Relaxed surfaces of AgSnCuCdSe4 (I-4)

Miller indices refer to the conventional cell with roughly a = 6.0 Å, c = 11.6 Å. A slab's termination, or an adsorbate's site, needn't be the most stable one. Unless it was free, the lattice is the bulk crystal's, which may come from another functional.

A (101) slab (3 Ag, 3 Cd, 3 Cu, 12 Se and 3 Sn atoms), relaxed in r2SCAN+rVV10 with the first 10 atoms held:
24
Lattice="5.9789 0 0 -2.9895 6.5005 0 0 0 29.7621" pbc="T T F"
Se 1.356 5.743 11.944
Ag 2.989 3.751 12.509
Se 1.571 1.66 13.265
Cu 0 6.314 13.836
Se -1.356 4.439 14.463
Sn 0 2.376 15.164
Se 4.408 0.412 15.674
Cd 2.989 4.939 16.491
Se 1.356 2.994 17.253
Ag 2.989 1.001 17.818
Se 1.145 4.294 7.661
Ag 2.956 5.883 8.196
Cu 2.658 3.114 8.953
Se 1.764 0.802 9.129
Sn 0.039 5.139 9.828
Se 4.456 3.164 10.398
Cd 0.053 1.133 11.192
Se -1.433 5.403 18.531
Cu 0.111 3.676 19.219
Se 4.748 1.698 19.647
Sn 3.011 6.086 20.51
Cd 2.638 2.03 21.131
Se 1.338 4.281 21.139
Se 1.46 0.177 22.445

A (101) slab (6 Ag, 6 Cd, 6 Cu, 24 Se and 6 Sn atoms), relaxed in r2SCAN+rVV10 with the first 22 atoms held:
48
Lattice="5.9789 0 0 0 13.001 0 0 0 30.3275" pbc="T T F"
Se 1.356 5.743 11.944
Se 4.346 12.244 11.944
Ag 2.989 3.751 12.509
Ag 0 10.251 12.509
Se 1.571 1.66 13.265
Se 4.561 8.16 13.265
Cu 0 6.314 13.836
Cu 2.989 12.814 13.836
Se 4.623 4.439 14.463
Se 1.633 10.939 14.463
Sn 0 2.376 15.164
Sn 2.989 8.877 15.164
Se 4.408 0.412 15.674
Se 1.418 6.913 15.674
Cd 2.989 4.939 16.491
Cd 0 11.439 16.491
Se 1.356 2.994 17.253
Se 4.346 9.494 17.253
Ag 2.989 1.001 17.818
Ag 0 7.502 17.818
Se 4.561 5.411 18.575
Se 1.571 11.911 18.575
Se 1.475 4.449 7.82
Se 4.287 10.725 7.829
Ag 0.008 12.437 8.294
Se 4.539 7.079 8.995
Se 1.875 0.821 9.147
Cu 2.754 3.132 9.14
Cu 5.538 9.192 9.124
Sn 0.098 5.176 9.738
Sn 2.988 11.566 9.843
Se 1.445 9.581 10.443
Se 4.585 3.19 10.526
Cd 0.075 1.088 11.097
Cd 3.076 7.55 11.091
Cu 0.125 3.687 19.188
Cu 3.087 10.18 19.201
Se 4.678 1.755 19.71
Se 1.794 8.163 19.693
Sn 5.921 12.604 20.426
Sn 3.02 6.024 20.519
Se 4.659 10.442 21.017
Cd 2.551 2.095 21.118
Se 1.252 4.323 21.195
Cd 5.843 7.96 21.305
Ag 2.81 11.692 22.024
Se 1.14 0.405 22.573
Se 4.225 6.613 22.651

A (213) slab (5 Ag, 5 Cd, 5 Cu, 20 Se and 5 Sn atoms), relaxed in r2SCAN+rVV10 with the first 15 atoms held:
40
Lattice="7.155 0 0 2.4981 13.1338 0 0 0 25.0126" pbc="T T F"
Sn 4.657 7.28 10.676
Se 7.149 11.73 10.994
Cd 8.234 9.321 11.225
Se 0.851 0.512 11.592
Ag 4.657 11.362 11.774
Se 4.599 2.367 12.081
Cu 5.736 0.27 12.323
Se 1.031 4.574 12.43
Sn 2.159 2.311 12.872
Se 4.651 6.761 13.189
Cd 5.736 4.353 13.421
Se 8.006 8.677 13.787
Ag 2.159 6.394 13.97
Se 4.599 10.532 14.277
Cu 5.736 8.435 14.519
Se 5.989 10.927 6.963
Se 2.584 12.471 7.678
Se 3.733 1.597 8.146
Ag 6.633 8.981 8.314
Cu 4.12 10.83 8.369
Sn 7.319 12.483 8.506
Se 7.26 3.664 8.553
Cd 1.211 1.369 8.982
Se 3.43 5.552 9.283
Ag 4.94 3.434 9.596
Cu 1.256 4.987 10.043
Se 7.154 7.218 9.976
Se 3.519 9.565 10.239
Se 8.278 12.77 14.649
Cd 5.743 12.654 15.089
Sn 2.135 10.451 15.154
Se 2.2 1.866 15.449
Ag 6.779 1.764 15.657
Se 5.561 3.935 16.025
Cu 3.26 3.879 16.095
Se 1.922 5.689 16.538
Se 5.854 8.015 16.881
Cd 3.317 7.79 17.108
Se 2.078 10.02 17.583
Sn 6.671 5.686 17.755

A (103) slab (4 Ag, 4 Cd, 4 Cu, 16 Se and 4 Sn atoms), relaxed in r2SCAN+rVV10 with the first 12 atoms held:
32
Lattice="5.9789 0 0 -2.9895 10.6654 0 0 0 26.9249" pbc="T T F"
Se 1.571 3.448 11.25
Ag 2.989 5.638 11.635
Se 1.356 7.647 12.137
Cd 2.989 9.714 12.444
Se 4.408 1.167 12.718
Sn 0 3.124 13.253
Se -1.356 5.262 13.672
Cu 0 7.2 14.062
Se -1.418 9.086 14.486
Ag 2.989 0.61 14.871
Se 1.356 2.62 15.372
Cd 2.989 4.686 15.68
Se 2.238 3.938 7.548
Se 1.371 8.114 7.83
Cu 2.488 6.093 8.327
Se 3.892 2.369 8.53
Ag 3.003 9.534 9.012
Cd 0.038 3.865 9.06
Se -1.461 6.06 9.563
Sn 0.013 8.081 9.981
Se -1.179 10.338 10.514
Cu 3.248 1.834 10.704
Se 1.386 6.788 15.981
Sn 2.993 8.72 16.49
Se 4.74 0.297 16.843
Cu 0.159 2.251 17.454
Ag -0.421 6.144 17.786
Se 4.284 3.888 17.852
Cd -0.363 10.606 18.277
Se -1.641 8.331 18.617
Sn 1.829 4.148 18.912
Se 1.218 1.709 19.532

A (123) slab (5 Ag, 5 Cd, 5 Cu, 20 Se and 5 Sn atoms), relaxed in r2SCAN+rVV10 with the first 15 atoms held:
40
Lattice="7.155 0 0 -2.4981 13.1338 0 0 0 25.2493" pbc="T T F"
Se -0.282 6.203 10.657
Ag 2.159 1.772 11.043
Se 3.287 4.119 11.462
Cu 3.238 12.864 11.592
Se -0.334 1.845 11.902
Sn -0.339 10.823 12.141
Se 0.968 13.021 12.346
Cd 3.238 8.781 12.69
Se 4.375 11.171 12.853
Ag -0.339 6.74 13.239
Se 0.788 9.087 13.658
Cu 3.238 4.699 13.787
Se 4.323 6.814 14.098
Sn -0.339 2.657 14.336
Se 0.968 4.856 14.542
Sn 4.72 1.001 7.183
Se 2.416 5.136 7.478
Se 5.839 3.311 7.828
Cu 1.011 3.361 7.849
Se 2.281 1.435 8.372
Cd -1.496 12.458 8.972
Se 3.115 12.572 9.204
Ag 2.19 10.23 9.45
Se -0.411 10.137 9.628
Sn 2.158 5.801 9.858
Cu -1.452 8.074 10.007
Se 3.388 8.085 10.12
Cd 5.697 3.751 10.385
Se 4.286 2.789 14.833
Cd 3.07 0.294 15.004
Ag 4.041 11.82 15.46
Se 0.674 0.986 15.914
Cu 0.77 9.927 15.971
Sn 4.316 7.951 16.448
Ag 4.676 4.396 16.648
Cd 0.446 6.273 16.65
Se -1.52 10.092 16.673
Se 1.787 11.912 16.652
Se 1.931 8.26 17.331
Se 5.419 6.256 18.079
